Relaxed structures from a DFT study of these cases:
- bis(ethylcyclopentadienyl)ruthenium adsorbed on a full inhibitor layer of 1-hexyne (bound by BuCCH → C6H9* + ½ H2; 5.6 per nm²) on bare TiN(100)
- bis(ethylcyclopentadienyl)ruthenium adsorbed on a full inhibitor layer of 1-hexyne (bound by BuCCH → C6H9* + ½ H2; 5.6 per nm²), less one molecule per cell, on bare TiN(100)

They can include metastable forms and reference structures, such as a clean host or a free molecule. Learned potentials proposed many of the starting structures, and made any amorphous part.

A slab (C74H108N80RuTi80), relaxed in r2SCAN+rVV10 with the first 80 atoms held:
343
Lattice="13.3585 0 0 0 13.3585 0 0 0 35" pbc="T T F"
N 0 0 6
N 6.679 0 6
Ti 4.676 0.668 6
Ti 11.355 0.668 6
N 2.672 1.336 6
N 9.351 1.336 6
Ti 0.668 2.004 6
Ti 7.347 2.004 6
N 5.343 2.672 6
N 12.023 2.672 6
Ti 3.34 3.34 6
Ti 10.019 3.34 6
N 1.336 4.008 6
N 8.015 4.008 6
Ti 6.011 4.676 6
Ti 12.691 4.676 6
N 4.008 5.343 6
N 10.687 5.343 6
Ti 2.004 6.011 6
Ti 8.683 6.011 6
N 0 6.679 6
N 6.679 6.679 6
Ti 4.676 7.347 6
Ti 11.355 7.347 6
N 2.672 8.015 6
N 9.351 8.015 6
Ti 0.668 8.683 6
Ti 7.347 8.683 6
N 5.343 9.351 6
N 12.023 9.351 6
Ti 3.34 10.019 6
Ti 10.019 10.019 6
N 1.336 10.687 6
N 8.015 10.687 6
Ti 6.011 11.355 6
Ti 12.691 11.355 6
N 4.008 12.023 6
N 10.687 12.023 6
Ti 2.004 12.691 6
Ti 8.683 12.691 6
Ti 0 0 8.112
Ti 6.679 0 8.112
N 4.676 0.668 8.112
N 11.355 0.668 8.112
Ti 2.672 1.336 8.112
Ti 9.351 1.336 8.112
N 0.668 2.004 8.112
N 7.347 2.004 8.112
Ti 5.343 2.672 8.112
Ti 12.023 2.672 8.112
N 3.34 3.34 8.112
N 10.019 3.34 8.112
Ti 1.336 4.008 8.112
Ti 8.015 4.008 8.112
N 6.011 4.676 8.112
N 12.691 4.676 8.112
Ti 4.008 5.343 8.112
Ti 10.687 5.343 8.112
N 2.004 6.011 8.112
N 8.683 6.011 8.112
Ti 0 6.679 8.112
Ti 6.679 6.679 8.112
N 4.676 7.347 8.112
N 11.355 7.347 8.112
Ti 2.672 8.015 8.112
Ti 9.351 8.015 8.112
N 0.668 8.683 8.112
N 7.347 8.683 8.112
Ti 5.343 9.351 8.112
Ti 12.023 9.351 8.112
N 3.34 10.019 8.112
N 10.019 10.019 8.112
Ti 1.336 10.687 8.112
Ti 8.015 10.687 8.112
N 6.011 11.355 8.112
N 12.691 11.355 8.112
Ti 4.008 12.023 8.112
Ti 10.687 12.023 8.112
N 2.004 12.691 8.112
N 8.683 12.691 8.112
Ti 4.672 0.669 10.225
Ti 11.355 0.67 10.228
N 2.668 1.338 10.239
Ti 0.666 2.009 10.223
Ti 7.349 2.002 10.229
N 5.343 2.673 10.247
N 12.02 2.677 10.237
Ti 3.339 3.343 10.224
Ti 10.015 3.345 10.23
N 1.335 4.013 10.247
N 8.012 4.006 10.247
Ti 6.011 4.676 10.227
Ti 12.687 4.682 10.225
N 4.006 5.343 10.241
Ti 2.004 6.017 10.226
Ti 8.683 6.011 10.232
N -0.001 6.684 10.243
Ti 4.676 7.345 10.226
Ti 11.351 7.355 10.237
N 2.672 8.02 10.25
Ti 0.667 8.688 10.232
Ti 7.363 8.688 10.247
N 5.35 9.346 10.249
Ti 3.345 10.024 10.229
Ti 6.024 11.343 10.242
Ti 12.69 11.357 10.242
Ti 2.005 12.687 10.228
Ti 8.684 12.678 10.249
N 0.002 0.003 10.251
N 9.35 1.334 10.252
N 10.686 5.347 10.253
N 6.681 6.682 10.251
N 9.355 8.015 10.264
N 12.022 9.356 10.258
Ti 10.015 10.018 10.258
N 1.338 10.688 10.25
N 8.021 10.684 10.259
N 4.015 12.024 10.255
N 10.689 12.023 10.257
N 6.679 13.354 10.255
Ti 0.014 0.014 12.26
N 4.645 0.694 12.277
N 11.367 0.691 12.288
Ti 9.349 1.344 12.259
N 0.657 2.024 12.29
N 7.339 1.983 12.304
Ti 5.339 2.677 12.252
N 3.332 3.327 12.299
N 10.009 3.348 12.319
Ti 1.334 4.017 12.251
N 6.002 4.682 12.308
N 12.69 4.676 12.289
Ti 10.687 5.341 12.265
N 2.007 6.021 12.304
N 8.671 5.985 12.303
Ti 6.675 6.679 12.255
N 4.665 7.323 12.291
N 11.364 7.352 12.319
Ti 2.671 8.02 12.256
N 0.668 8.682 12.316
N 7.364 8.666 12.33
Ti 12.025 9.36 12.269
N 3.368 10.02 12.289
Ti 8.024 10.672 12.303
N 6.009 11.324 12.311
Ti 4.024 12.032 12.272
N 2.008 12.682 12.294
N 8.668 12.704 12.343
N 10.03 10.01 12.374
N 12.708 11.363 12.357
Ti 6.676 0.013 12.473
Ti 2.675 1.349 12.477
Ti 12.033 2.69 12.481
Ti 8.01 4.012 12.5
Ti 4.007 5.354 12.494
Ti 0.007 6.695 12.49
Ti 5.325 9.351 12.496
Ti 1.356 10.71 12.505
Ti 10.713 12.065 12.493
Ti 9.367 7.972 12.558
C 2.331 1.165 14.503
C 11.954 2.677 14.527
C 7.776 3.744 14.536
C 3.873 5.104 14.531
C 0.004 6.465 14.52
C 5.245 8.95 14.529
C 1.669 10.475 14.52
H 7.808 11.256 14.508
C 10.674 12.343 14.528
C 6.099 13.215 14.468
C 9.398 7.436 14.588
H 7.605 9.476 14.752
H 9.207 10.218 14.923
H 11.321 9.488 15.036
C 8.142 10.365 15.072
C 5.398 12.863 15.415
C 1.774 0.755 15.518
C 1.902 9.801 15.521
C 7.426 3.184 15.572
C 3.634 4.53 15.59
C 13.279 5.877 15.592
C 9.332 6.812 15.649
C 5.296 8.268 15.55
H 12.934 9.006 15.556
C 11.624 2.332 15.656
C 10.351 12.299 15.709
C 12.055 9.576 15.846
H 12.33 10.625 15.919
H 5.771 6.444 16.416
H 2.513 8.003 16.358
H 3.604 12.557 16.438
C 7.819 10.631 16.536
H 7.874 12.769 16.486
H 7.343 1.401 16.614
H 9.519 4.966 16.578
H 4.783 11.282 16.591
C 4.675 12.374 16.572
C 1.18 0.231 16.729
H 0.09 0.338 16.674
H 3.671 2.754 16.656
H 0.193 4.133 16.674
C 5.354 7.414 16.72
C 2.011 8.929 16.669
H 6.737 10.573 16.669
H 5.952 2.42 16.84
C 7.046 2.446 16.761
C 3.373 3.8 16.812
C 13.171 5.15 16.834
C 9.154 5.971 16.831
H 1.371 12.508 16.771
H 11.5 0.712 16.89
H 10.07 1.707 16.869
C 11.168 1.754 16.897
H 2.291 3.763 16.985
H 8.074 5.841 16.981
H 4.331 7.189 17.041
H 11.497 7.925 17.049
H 0.997 8.628 16.961
C 9.841 12.116 17.049
H 12.108 5.018 17.068
C 11.428 9.009 17.117
H 10.356 9.221 17.118
H 8.249 9.817 17.131
C 8.319 11.96 17.07
H 10.305 11.247 17.527
H 7.2 8.065 17.613
H 3.754 9.734 17.645
H 10.113 12.963 17.683
H 1.589 5.916 17.778
H 8.732 3.061 17.945
H 5.145 4.434 17.855
C 6.149 7.972 17.904
C 2.711 9.524 17.891
C 5.172 12.972 17.898
H 6.252 13.087 17.854
H 4.774 0.627 18.011
C 1.71 0.903 18.001
H 2.802 0.904 17.97
H 1.408 1.955 18.008
C 0.526 5.809 18.015
C 7.648 2.973 18.067
C 4.07 4.368 18.05
H 10.878 6.416 18.053
H 0.142 6.824 18.148
H 5.804 8.985 18.138
H 2.243 10.483 18.14
H 12.691 11.555 18.097
H 7.987 12.075 18.106
C 11.623 2.396 18.202
H 12.714 2.451 18.221
H 7.284 3.988 18.249
H 3.73 5.394 18.219
C 9.791 6.424 18.157
H 11.262 3.426 18.258
H 9.517 7.462 18.375
C 12.045 9.439 18.428
H 3.073 7.625 18.82
C 12.647 10.697 18.752
H 6.375 6.086 18.897
H 5.182 11.104 18.932
H 7.733 1.082 19.077
H 4.157 2.51 19.119
H 0.729 3.998 19.147
H 9.679 4.501 19.116
C 6.037 7.098 19.143
C 2.614 8.585 19.083
C 4.818 12.123 19.109
H 3.731 12.037 19.203
H 1.549 12.512 19.198
H 0.149 0.194 19.299
C 1.244 0.203 19.263
H 6.242 1.95 19.318
C 7.325 2.084 19.259
C 3.816 3.536 19.297
C 0.346 5.013 19.299
C 9.406 5.536 19.335
H 1.56 8.369 19.269
H 11.485 0.578 19.352
H 10.033 1.545 19.353
C 11.124 1.612 19.407
H 8.32 5.535 19.447
H 4.988 6.998 19.433
H 2.739 3.463 19.469
H 12.634 4.891 19.496
H 8.253 10.279 19.492
C 12.222 8.597 19.575
H 11.881 7.578 19.654
H 9.443 12.7 19.743
H 7.886 7.779 20.017
C 13.223 10.612 20.061
H 4.31 9.342 20.211
H 2.086 5.806 20.316
C 6.843 7.647 20.307
Ru 11.097 10.331 20.282
C 8.917 10.589 20.285
H 5.566 4.222 20.365
C 3.248 9.131 20.352
C 9.541 11.867 20.419
C 5.419 12.641 20.409
H 6.511 12.642 20.364
C 1.799 0.815 20.541
H 2.89 0.782 20.548
C 4.496 4.096 20.536
C 1.023 5.643 20.507
H 5.099 0.307 20.619
H 1.504 1.863 20.641
C 7.837 2.607 20.596
H 8.923 2.697 20.61
H 6.467 8.623 20.624
C 12.964 9.305 20.57
H 0.401 11.391 20.577
C 11.545 2.234 20.731
H 11.121 5.777 20.659
C 10.041 5.946 20.658
H 0.585 6.615 20.741
H 2.765 10.063 20.656
H 12.633 2.252 20.824
H 11.192 3.265 20.811
H 7.434 3.596 20.82
H 4.094 5.076 20.803
H 9.885 7.006 20.867
H 6.816 6.981 21.174
H 3.157 8.422 21.179
H 5.123 12.019 21.257
H 1.442 0.286 21.428
H 7.549 1.938 21.411
H 4.369 3.437 21.398
H 0.934 5.008 21.392
C 9.305 9.8 21.411
H 9.623 5.37 21.488
H 13.29 8.921 21.526
H 11.143 1.681 21.582
H 8.983 8.792 21.617
C 10.314 11.857 21.619
H 10.913 12.673 21.996
C 10.173 10.575 22.242
H 11.421 8.194 22.903
C 10.771 10.158 23.549
H 11.762 10.613 23.645
C 10.869 8.647 23.728
H 9.879 8.187 23.756
H 10.165 10.578 24.361
H 11.374 8.398 24.662

A slab (C68H99N80RuTi80), relaxed in r2SCAN+rVV10 with the first 80 atoms held:
328
Lattice="13.3585 0 0 0 13.3585 0 0 0 32.5" pbc="T T F"
N 0 0 6
N 6.679 0 6
Ti 4.676 0.668 6
Ti 11.355 0.668 6
N 2.672 1.336 6
N 9.351 1.336 6
Ti 0.668 2.004 6
Ti 7.347 2.004 6
N 5.343 2.672 6
N 12.023 2.672 6
Ti 3.34 3.34 6
Ti 10.019 3.34 6
N 1.336 4.008 6
N 8.015 4.008 6
Ti 6.011 4.676 6
Ti 12.691 4.676 6
N 4.008 5.343 6
N 10.687 5.343 6
Ti 2.004 6.011 6
Ti 8.683 6.011 6
N 0 6.679 6
N 6.679 6.679 6
Ti 4.676 7.347 6
Ti 11.355 7.347 6
N 2.672 8.015 6
N 9.351 8.015 6
Ti 0.668 8.683 6
Ti 7.347 8.683 6
N 5.343 9.351 6
N 12.023 9.351 6
Ti 3.34 10.019 6
Ti 10.019 10.019 6
N 1.336 10.687 6
N 8.015 10.687 6
Ti 6.011 11.355 6
Ti 12.691 11.355 6
N 4.008 12.023 6
N 10.687 12.023 6
Ti 2.004 12.691 6
Ti 8.683 12.691 6
Ti 0 0 8.112
Ti 6.679 0 8.112
N 4.676 0.668 8.112
N 11.355 0.668 8.112
Ti 2.672 1.336 8.112
Ti 9.351 1.336 8.112
N 0.668 2.004 8.112
N 7.347 2.004 8.112
Ti 5.343 2.672 8.112
Ti 12.023 2.672 8.112
N 3.34 3.34 8.112
N 10.019 3.34 8.112
Ti 1.336 4.008 8.112
Ti 8.015 4.008 8.112
N 6.011 4.676 8.112
N 12.691 4.676 8.112
Ti 4.008 5.343 8.112
Ti 10.687 5.343 8.112
N 2.004 6.011 8.112
N 8.683 6.011 8.112
Ti 0 6.679 8.112
Ti 6.679 6.679 8.112
N 4.676 7.347 8.112
N 11.355 7.347 8.112
Ti 2.672 8.015 8.112
Ti 9.351 8.015 8.112
N 0.668 8.683 8.112
N 7.347 8.683 8.112
Ti 5.343 9.351 8.112
Ti 12.023 9.351 8.112
N 3.34 10.019 8.112
N 10.019 10.019 8.112
Ti 1.336 10.687 8.112
Ti 8.015 10.687 8.112
N 6.011 11.355 8.112
N 12.691 11.355 8.112
Ti 4.008 12.023 8.112
Ti 10.687 12.023 8.112
N 2.004 12.691 8.112
N 8.683 12.691 8.112
N 6.681 0.002 10.249
N 13.357 0.002 10.245
Ti 4.684 0.668 10.233
Ti 11.353 0.675 10.229
N 2.673 1.341 10.249
Ti 0.661 2.008 10.23
Ti 7.343 2.007 10.232
N 12.023 2.675 10.249
Ti 3.337 3.334 10.234
Ti 10.02 3.343 10.232
Ti 6.014 4.68 10.234
Ti 12.69 4.683 10.236
Ti 2.011 6.012 10.234
Ti 8.682 6.012 10.233
Ti 4.671 7.341 10.234
Ti 11.352 7.352 10.233
N 9.349 8.015 10.245
Ti 0.656 8.649 10.23
Ti 7.341 8.687 10.233
N 12.022 9.353 10.245
Ti 3.372 10.008 10.231
Ti 10.015 10.013 10.228
N 1.336 10.685 10.249
Ti 6.007 11.363 10.232
Ti 12.66 11.367 10.221
N 4.006 12.025 10.249
N 10.679 12.025 10.246
Ti 2.013 12.722 10.222
Ti 8.686 12.695 10.231
N 9.348 1.341 10.25
N 5.343 2.676 10.252
N 1.335 4.01 10.253
N 8.016 4.009 10.25
N 4.008 5.34 10.251
N 10.686 5.346 10.252
N 0 6.674 10.253
N 6.679 6.682 10.253
N 2.671 8.016 10.25
N 5.348 9.35 10.253
N 8.013 10.691 10.251
Ti 13.352 0.003 12.249
Ti 1.335 10.683 12.227
N 4.69 0.672 12.314
N 11.342 0.66 12.303
Ti 9.349 1.344 12.256
N 0.681 2.006 12.31
N 7.337 1.997 12.314
Ti 5.34 2.678 12.259
N 3.327 3.324 12.313
N 10.036 3.344 12.315
Ti 1.335 4.011 12.259
N 6.027 4.68 12.315
N 12.68 4.66 12.317
Ti 10.686 5.348 12.258
N 2.016 6.013 12.324
N 8.676 6.006 12.318
Ti 6.679 6.688 12.262
N 4.664 7.333 12.312
N 11.363 7.354 12.31
Ti 2.675 8.014 12.256
N 7.366 8.689 12.303
Ti 12.016 9.364 12.25
N 10.008 10.016 12.309
Ti 8.012 10.694 12.255
N 6.001 11.348 12.312
N 12.708 11.356 12.31
Ti 4.004 12.033 12.255
N 1.986 12.67 12.303
N 8.693 12.697 12.311
N 0.666 8.692 12.361
N 3.334 10.027 12.371
Ti 6.677 0.016 12.515
Ti 2.661 1.338 12.491
Ti 12.02 2.684 12.511
Ti 8.011 4.024 12.513
Ti 4.006 5.352 12.515
Ti 13.352 6.699 12.502
Ti 9.346 8.036 12.504
Ti 5.34 9.37 12.504
Ti 10.673 12.036 12.485
C 2.744 0.935 14.528
C 12.158 2.351 14.547
C 8.15 3.752 14.55
C 4.127 5.015 14.545
C 0.018 6.414 14.548
C 9.432 7.839 14.545
C 5.539 9.042 14.531
C 10.843 11.802 14.535
C 6.809 13.101 14.551
H 13.199 9.287 14.96
H 0.618 10.868 15.178
H 2.073 8.019 15.261
H 2.847 9.623 15.317
C 2.926 0.203 15.499
C 12.408 1.671 15.541
C 4.34 4.305 15.526
C 5.752 8.365 15.533
C 11.4 11.247 15.477
C 7.113 12.418 15.527
C 8.415 3.097 15.556
C 0.182 5.81 15.604
C 9.616 7.225 15.592
C 0.144 10.028 15.712
C 2.361 8.848 15.917
H 7.85 10.602 16.181
H 3.539 11.711 16.236
H 9.221 1.357 16.334
H 5.006 2.486 16.277
H 13.223 13.281 16.292
H 6.539 6.646 16.396
C 12.244 10.551 16.425
H 0.751 4.037 16.501
H 10.304 5.491 16.486
H 3.118 8.467 16.605
C 7.495 11.545 16.619
C 3.16 12.67 16.618
C 12.7 0.811 16.671
C 8.717 2.261 16.699
C 4.582 3.427 16.654
C 5.955 7.526 16.697
C 1.147 9.39 16.653
C 0.415 5.037 16.807
C 9.83 6.436 16.784
H 11.709 9.707 16.876
H 9.428 12.429 16.937
H 4.981 7.132 17.02
H 11.756 0.438 17.092
H 7.775 1.912 17.144
H 3.617 3.152 17.103
H 2.206 12.439 17.112
H 5.116 0.009 17.17
H 2.39 5.778 17.245
H 8.857 6.154 17.211
H 0.649 8.58 17.198
H 12.541 11.214 17.249
H 6.605 11.278 17.204
H 10.551 3.19 17.339
H 6.492 4.188 17.295
H 12.821 4.878 17.332
H 1.177 1.686 17.365
H 1.458 10.124 17.405
H 11.683 7.302 17.455
C 8.579 12.105 17.547
H 7.648 8.535 17.56
C 5.502 4.01 17.732
C 4.15 13.2 17.659
C 0.189 1.448 17.776
C 9.582 2.923 17.779
C 1.44 5.642 17.775
C 10.682 7.114 17.862
C 6.647 8.223 17.874
H 3.808 0.816 18.022
H 5.12 4.988 18.04
H 9.41 10.189 17.993
H 13.097 2.399 18.08
H 9.113 3.859 18.099
H 1.104 6.637 18.085
H 10.25 8.092 18.106
H 6.1 9.139 18.126
H 8.199 12.99 18.068
H 4.537 11.235 18.436
H 10.266 1.083 18.648
H 6.01 2.124 18.63
C 9.038 11.058 18.551
H 1.951 3.763 18.681
H 0.711 12.916 18.677
H 7.237 6.39 18.83
C 4.293 12.233 18.824
C 5.609 3.095 18.943
H 11.181 5.282 18.863
H 10.995 11.909 18.94
C 0.327 0.537 18.99
C 9.784 2.008 18.98
C 1.64 4.763 19.003
C 10.772 6.265 19.12
C 6.735 7.327 19.1
H 8.178 10.702 19.128
H 4.6 2.892 19.328
H 2.218 8.426 19.329
H 3.323 12.123 19.323
H 12.69 0.346 19.411
H 8.804 1.711 19.374
H 5.722 7.043 19.413
H 6.33 12.753 19.357
H 0.674 4.628 19.509
H 3.631 5.459 19.499
H 9.759 6.077 19.498
C 10.12 11.561 19.497
H 2.235 1.311 19.671
H 11.591 2.951 19.731
H 7.477 3.896 19.704
H 13.167 9.576 19.738
C 5.348 12.666 19.831
H 12.649 7.053 19.881
C 2.659 5.329 19.982
H 8.485 8.257 19.982
C 2.004 9.229 20.019
C 1.233 1.119 20.065
C 10.605 2.645 20.093
C 6.466 3.676 20.059
H 9.759 12.398 20.1
C 11.617 6.904 20.209
C 0.733 9.841 20.231
H 10.453 10.775 20.18
H 5.104 0.283 20.261
C 7.466 7.981 20.264
H 0.84 2.067 20.441
H 6.04 4.61 20.433
H 2.345 6.306 20.361
H 10.11 3.536 20.487
H 11.223 7.884 20.492
H 6.957 8.896 20.583
H 5.437 11.953 20.654
H 2.801 4.667 20.84
H 1.336 0.436 20.91
H 10.758 1.953 20.923
H 6.552 2.986 20.901
H 4.006 9.657 20.925
C 2.951 9.883 20.865
H 11.642 6.285 21.109
H 7.525 7.315 21.128
C 0.898 10.874 21.203
C 2.276 10.909 21.603
H 0.114 11.517 21.574
H 0.565 6.166 21.951
H 3.331 12.714 21.954
Ru 1.429 8.963 22.111
C 2.917 11.884 22.54
C 0.818 6.937 22.661
H 3.019 6.658 22.928
H 3.774 11.399 23.019
H 12.212 7.936 23.056
C 2.12 7.197 23.186
C 13.271 7.871 23.247
H 1.167 13.021 23.152
H 4.579 9.064 23.33
C 1.976 12.441 23.601
C 2.033 8.295 24.102
C 0.661 8.705 24.133
H 1.521 11.633 24.176
H 4.785 7.599 24.289
C 4.529 8.659 24.343
H 2.509 13.1 24.287
H 0.261 9.509 24.733
C 3.14 8.864 24.934
H 5.288 9.151 24.952
H 2.953 9.931 25.086
H 3.101 8.407 25.931

A slab (C68H99N80RuTi80), relaxed in r2SCAN+rVV10 with the first 80 atoms held:
328
Lattice="13.3585 0 0 0 13.3585 0 0 0 32.5" pbc="T T F"
N 0 0 6
N 6.679 0 6
Ti 4.676 0.668 6
Ti 11.355 0.668 6
N 2.672 1.336 6
N 9.351 1.336 6
Ti 0.668 2.004 6
Ti 7.347 2.004 6
N 5.343 2.672 6
N 12.023 2.672 6
Ti 3.34 3.34 6
Ti 10.019 3.34 6
N 1.336 4.008 6
N 8.015 4.008 6
Ti 6.011 4.676 6
Ti 12.691 4.676 6
N 4.008 5.343 6
N 10.687 5.343 6
Ti 2.004 6.011 6
Ti 8.683 6.011 6
N 0 6.679 6
N 6.679 6.679 6
Ti 4.676 7.347 6
Ti 11.355 7.347 6
N 2.672 8.015 6
N 9.351 8.015 6
Ti 0.668 8.683 6
Ti 7.347 8.683 6
N 5.343 9.351 6
N 12.023 9.351 6
Ti 3.34 10.019 6
Ti 10.019 10.019 6
N 1.336 10.687 6
N 8.015 10.687 6
Ti 6.011 11.355 6
Ti 12.691 11.355 6
N 4.008 12.023 6
N 10.687 12.023 6
Ti 2.004 12.691 6
Ti 8.683 12.691 6
Ti 0 0 8.112
Ti 6.679 0 8.112
N 4.676 0.668 8.112
N 11.355 0.668 8.112
Ti 2.672 1.336 8.112
Ti 9.351 1.336 8.112
N 0.668 2.004 8.112
N 7.347 2.004 8.112
Ti 5.343 2.672 8.112
Ti 12.023 2.672 8.112
N 3.34 3.34 8.112
N 10.019 3.34 8.112
Ti 1.336 4.008 8.112
Ti 8.015 4.008 8.112
N 6.011 4.676 8.112
N 12.691 4.676 8.112
Ti 4.008 5.343 8.112
Ti 10.687 5.343 8.112
N 2.004 6.011 8.112
N 8.683 6.011 8.112
Ti 0 6.679 8.112
Ti 6.679 6.679 8.112
N 4.676 7.347 8.112
N 11.355 7.347 8.112
Ti 2.672 8.015 8.112
Ti 9.351 8.015 8.112
N 0.668 8.683 8.112
N 7.347 8.683 8.112
Ti 5.343 9.351 8.112
Ti 12.023 9.351 8.112
N 3.34 10.019 8.112
N 10.019 10.019 8.112
Ti 1.336 10.687 8.112
Ti 8.015 10.687 8.112
N 6.011 11.355 8.112
N 12.691 11.355 8.112
Ti 4.008 12.023 8.112
Ti 10.687 12.023 8.112
N 2.004 12.691 8.112
N 8.683 12.691 8.112
N 0.002 0.006 10.241
N 6.682 0 10.248
Ti 4.684 0.672 10.23
Ti 11.357 0.68 10.228
N 2.676 1.343 10.247
Ti 0.67 2.016 10.228
Ti 7.348 2.006 10.23
N 12.025 2.675 10.25
Ti 3.336 3.337 10.235
Ti 10.02 3.34 10.232
Ti 6.014 4.678 10.233
Ti 12.688 4.682 10.24
N 4.008 5.341 10.249
Ti 2.008 6.015 10.234
Ti 8.684 6.011 10.235
Ti 4.675 7.341 10.231
Ti 11.353 7.365 10.247
N 2.667 8.018 10.249
N 9.343 8.01 10.249
Ti 7.335 8.683 10.236
N 5.346 9.349 10.246
Ti 3.368 10.008 10.223
Ti 10.015 9.998 10.232
N 1.34 10.687 10.243
N 8.012 10.688 10.249
Ti 6.005 11.358 10.227
Ti 12.672 11.356 10.217
N 4.006 12.026 10.243
Ti 2.015 12.72 10.226
Ti 8.681 12.694 10.232
N 9.351 1.338 10.252
N 5.343 2.676 10.252
N 1.335 4.015 10.253
N 8.017 4.007 10.25
N 10.687 5.349 10.255
N 6.68 6.678 10.253
N 13.354 6.681 10.258
Ti 0.643 8.667 10.251
N 12.019 9.357 10.268
N 10.681 12.022 10.258
Ti 0.006 0.017 12.239
N 12.742 11.384 12.24
Ti 4.011 12.039 12.244
N 11.345 0.643 12.312
N 4.692 0.672 12.313
Ti 9.353 1.336 12.26
N 0.687 2.011 12.314
N 7.338 1.99 12.304
Ti 5.342 2.679 12.258
N 3.331 3.331 12.315
N 10.04 3.341 12.311
Ti 1.333 4.017 12.26
N 6.032 4.675 12.313
N 12.677 4.657 12.317
Ti 10.689 5.343 12.262
N 2.018 6.017 12.323
N 8.673 5.995 12.319
Ti 6.674 6.678 12.26
N 4.668 7.335 12.314
N 11.347 7.362 12.345
Ti 2.679 8.01 12.252
N 7.332 8.688 12.333
Ti 11.986 9.4 12.334
N 3.335 10.03 12.314
N 9.966 9.99 12.269
Ti 1.341 10.684 12.258
Ti 8.004 10.69 12.251
N 5.998 11.344 12.303
N 2.002 12.689 12.316
N 8.707 12.687 12.33
N 0.665 8.699 12.386
Ti 10.695 12.027 12.428
Ti 6.681 0.017 12.495
Ti 2.67 1.34 12.51
Ti 12.02 2.678 12.502
Ti 8.015 4.013 12.506
Ti 4.003 5.352 12.506
Ti 13.349 6.722 12.495
Ti 9.337 8.017 12.527
Ti 5.328 9.367 12.506
H 0.535 10.696 14.34
C 11.171 11.18 14.32
C 12.11 2.271 14.537
C 8.166 3.644 14.536
C 4.171 5.054 14.538
C 0.029 6.387 14.533
H 2.36 10.676 14.525
C 6.805 13.073 14.532
C 2.817 1.031 14.562
C 9.282 7.789 14.581
C 5.136 9.201 14.562
C 1.39 10.757 15.031
C 11.634 10.315 15.07
C 12.274 1.564 15.528
C 8.42 2.942 15.513
C 4.458 4.387 15.529
H 1.334 11.759 15.46
C 7.055 12.365 15.504
C 3.062 0.414 15.597
C 0.151 5.758 15.58
H 12.18 8.37 15.625
H 1.357 8.674 15.597
C 9.275 7.252 15.686
C 4.927 8.737 15.68
C 12.054 9.36 16.082
C 1.264 9.656 16.075
H 7.364 10.446 16.216
H 9.295 1.219 16.267
H 5.215 2.62 16.313
H 12.919 13.119 16.347
H 3.684 11.97 16.424
H 0.605 3.959 16.5
H 9.504 11.757 16.545
C 8.713 2.074 16.636
C 7.366 11.474 16.602
C 12.482 0.711 16.684
C 4.779 3.561 16.674
H 9.414 5.466 16.711
C 0.359 4.989 16.788
H 4.835 7.027 16.835
H 11.219 9.253 16.779
H 2.106 9.75 16.77
C 3.333 12.955 16.767
C 9.319 6.533 16.948
C 13.324 9.706 16.872
H 7.773 1.646 17.01
C 4.761 8.113 16.979
H 11.512 0.441 17.122
H 2.396 5.608 17.098
H 5.318 0.284 17.223
H 3.845 3.28 17.179
H 6.687 4.416 17.193
H 1.002 1.541 17.317
H 11.406 6.919 17.317
H 13.215 10.691 17.342
H 6.559 11.511 17.345
C 8.704 11.758 17.294
H 2.395 12.766 17.31
H 10.453 3.071 17.408
H 12.781 4.922 17.359
H 3.748 8.295 17.362
H 8.361 6.639 17.477
H 6.795 8.444 17.607
C 4.366 0.155 17.749
C 5.727 4.219 17.682
C 1.47 5.552 17.681
H 0.03 8.978 17.688
H 8.678 12.759 17.736
C 0.02 1.334 17.759
C 9.473 2.752 17.781
C 10.466 6.956 17.877
H 9.027 9.734 17.906
H 5.317 5.192 17.964
H 1.217 6.581 17.966
C 5.789 8.576 18.019
H 4.054 1.146 18.089
H 12.962 2.303 18.055
H 8.939 3.66 18.078
H 10.324 7.999 18.179
H 5.667 9.65 18.19
C 8.997 10.726 18.373
H 11.143 11.047 18.419
H 1.922 3.678 18.627
H 4.698 11.563 18.581
H 10.145 0.923 18.69
H 6.434 2.436 18.651
H 0.557 12.822 18.697
H 10.795 5.06 18.826
C 5.921 3.363 18.928
C 1.678 4.704 18.926
C 4.53 12.585 18.944
C 0.171 0.449 18.989
C 9.637 1.844 18.994
C 10.583 6.091 19.122
H 8.166 10.7 19.087
C 10.299 10.999 19.112
H 5.839 6.767 19.169
H 2.008 8.636 19.25
H 4.938 3.058 19.31
H 3.728 5.285 19.302
C 5.666 7.832 19.34
H 6.618 13.019 19.337
H 12.541 0.263 19.427
H 8.645 1.538 19.35
H 0.733 4.637 19.483
H 3.586 12.541 19.498
H 2.088 1.24 19.622
H 9.619 6.066 19.647
H 12.637 6.648 19.558
H 10.256 11.955 19.642
H 7.628 4.488 19.667
H 4.638 7.914 19.714
H 11.409 2.798 19.806
C 2.77 5.26 19.825
H 10.515 10.222 19.851
C 5.663 12.992 19.873
C 1.088 1.07 20.033
C 6.686 4.073 20.037
H 7.676 8.242 20.039
C 1.865 9.436 19.962
H 13 9.739 19.954
C 10.409 2.496 20.133
H 2.538 6.285 20.128
C 11.669 6.591 20.066
H 5.494 0.629 20.291
C 0.613 10.019 20.334
H 0.703 2.037 20.367
H 6.102 4.901 20.447
H 11.441 7.595 20.435
C 6.645 8.336 20.391
H 9.897 3.391 20.495
H 6.475 9.394 20.616
H 2.901 4.662 20.731
H 3.951 9.88 20.668
C 2.891 10.09 20.715
H 5.769 12.295 20.708
H 1.194 0.427 20.908
H 6.923 3.395 20.86
H 11.787 5.936 20.932
H 10.529 1.814 20.977
H 6.556 7.777 21.325
C 0.871 11.033 21.309
C 2.285 11.084 21.553
H 0.121 11.64 21.794
H 1.154 6.224 21.885
H 3.986 6.711 21.863
H 3.307 12.918 21.857
Ru 1.53 9.114 22.089
C 3.019 12.036 22.444
C 1.257 7.018 22.611
H 3.956 11.566 22.758
C 3.86 6.933 22.926
H 12.496 7.674 22.926
C 2.493 7.491 23.167
H 4.603 7.697 23.174
C 0.184 7.782 23.166
H 1.322 13.024 23.378
H 3.392 4.892 23.496
H 5.118 5.271 23.552
C 4.119 5.667 23.745
C 2.227 12.486 23.666
C 2.164 8.546 24.082
C 0.746 8.73 24.077
H 1.927 11.624 24.264
H 2.821 13.154 24.29
H 0.196 9.463 24.649
H 2.88 9.113 24.661
H 4.032 5.87 24.815
